Relaxed structures: NaSbO3/AgTa0.25Nb0.75O3 on K0.5Na0.5NbO3(001)

Each layer is strained to the substrate's lattice, and an alloy is one ordered cell. In a superlattice, the layers' middles were held while the interfaces relaxed.

Bulk NaSbO3, strained in its (001) plane, started from a⁻a⁻c⁺ tilts (NaSbO3), relaxed in r2SCAN:
{"group": "Pnma", "cell": {"a": 5.572, "b": 7.615, "c": 5.572}, "sites": [["Na", "4c", 0.0315, 0.75, 0.4914], ["O", "4c", 0.0201, 0.25, 0.0894], ["O", "8d", 0.2173, 0.0453, 0.7155], ["Sb", "4a", 0, 0, 0]]}

Bulk NaSbO3, strained in its (001) plane, started from a⁻a⁻c⁻ tilts (NaSbO3), relaxed in r2SCAN:
{"group": "C2/c", "cell": {"a": 9.426, "b": 5.572, "c": 5.572, "beta": 126.23}, "sites": [["Na", "4e", 0, 0.264, 0.25], ["O", "4e", 0, 0.1554, 0.75], ["O", "8f", 0.2002, 0.4991, 0.6993], ["Sb", "4c", 0.25, 0.25, 0]]}

A superlattice of the two layers (11 Ag, 13 Na, 8 Nb, 72 O, 13 Sb and 3 Ta atoms), relaxed in r2SCAN:
120
Lattice="5.572 0 0 0 5.572 0 0.0005 0.3923 46.321" pbc="T T T"
Ta 0.019 0.018 0.026
Sb 2.786 2.8 0.021
O 4.024 1.239 0.263
O 4.333 4.024 0.278
Ag 0.021 2.801 1.947
O 0.342 0.037 1.977
Ag 2.812 0.054 1.975
O 2.404 2.796 1.959
O 4.37 1.642 3.692
O 3.988 4.446 3.699
Nb 2.962 2.876 3.894
Nb 0.181 0.038 3.961
O 1.588 1.271 4.179
O 1.198 4.036 4.161
Ag 2.831 0.119 5.912
O 5.237 0.113 5.889
Ag 0.016 2.863 5.89
O 3.112 2.893 5.876
O 1.238 1.687 7.609
O 1.546 4.475 7.61
Ta 0 0.143 7.844
Nb 2.786 2.929 7.844
O 4.027 1.383 8.079
O 4.335 4.171 8.08
O 0.334 0.177 9.804
Ag 2.784 0.18 9.808
Ag 0.006 2.966 9.809
O 2.452 2.962 9.805
O 4.343 1.768 11.532
O 4.016 4.554 11.532
Nb 0 0.214 11.767
Nb 2.786 3 11.767
O 1.557 1.446 12.001
O 1.23 4.232 12.001
Ag 2.789 0.248 13.725
O 5.239 0.251 13.729
O 3.12 3.038 13.728
Ag 5.567 3.033 13.724
O 1.567 4.631 15.447
O 1.216 1.843 15.451
Ta 0.016 0.171 15.69
Nb 2.769 2.953 15.685
O 4.028 1.522 15.917
O 4.335 4.307 15.924
O 0.333 0.311 17.647
Ag 2.8 0.334 17.641
O 2.447 3.096 17.647
Ag 5.559 3.126 17.653
O 4.346 1.911 19.36
O 3.99 4.717 19.372
Nb 0.037 0.527 19.607
Nb 2.763 3.31 19.595
O 1.577 1.566 19.847
O 1.23 4.376 19.854
O 5.181 0.349 21.548
O 3.177 3.142 21.549
Ag 5.561 3.221 21.546
Na 2.812 0.533 21.584
O 1.203 1.987 23.141
O 1.636 4.808 23.171
Sb 0.007 0.384 23.469
Sb 2.797 3.188 23.476
O 3.98 1.595 23.786
O 4.378 4.396 23.835
Na 2.83 0.225 25.374
O 0.49 0.522 25.377
Na 5.531 2.997 25.383
O 2.297 3.283 25.378
O 3.986 1.603 26.939
O 4.377 4.388 26.939
Sb 0 0.395 27.282
Sb 2.789 3.181 27.284
O 1.2 1.972 27.628
O 1.59 4.759 27.621
O 5.076 0.281 29.186
Na 2.739 0.569 29.187
O 3.285 3.068 29.187
Na 0.049 3.356 29.188
O 1.201 1.968 30.746
O 1.586 4.754 30.746
Sb 0 0.392 31.091
Sb 2.786 3.178 31.091
O 3.987 1.603 31.436
O 4.372 4.389 31.436
O 0.498 0.504 32.995
Na 5.524 3.003 32.995
O 2.289 3.29 32.995
Na 2.835 5.789 32.995
O 3.987 1.603 34.554
O 4.372 4.389 34.554
Sb 0 0.392 34.898
Sb 2.786 3.178 34.898
O 1.201 1.968 35.243
O 1.586 4.754 35.243
Na 2.738 0.568 36.802
O 3.284 3.066 36.802
Na 0.049 3.354 36.802
O 5.075 5.852 36.802
O 1.201 1.968 38.362
O 1.587 4.755 38.361
Sb 0.001 0.393 38.706
Sb 2.787 3.179 38.708
O 3.987 1.602 39.052
O 4.374 4.389 39.052
O 0.499 0.504 40.61
Na 5.526 3.004 40.616
O 2.292 3.294 40.611
Na 2.836 5.789 40.615
O 3.984 1.599 42.182
O 4.378 4.384 42.184
Sb 0.003 0.392 42.512
Sb 2.787 3.177 42.518
O 1.201 1.975 42.856
O 1.593 4.759 42.862
Na 2.771 0.542 44.429
O 3.263 3.088 44.426
Na 0.04 3.33 44.429
O 5.168 5.897 44.421
O 1.264 1.911 46.042
O 1.526 4.698 46.045
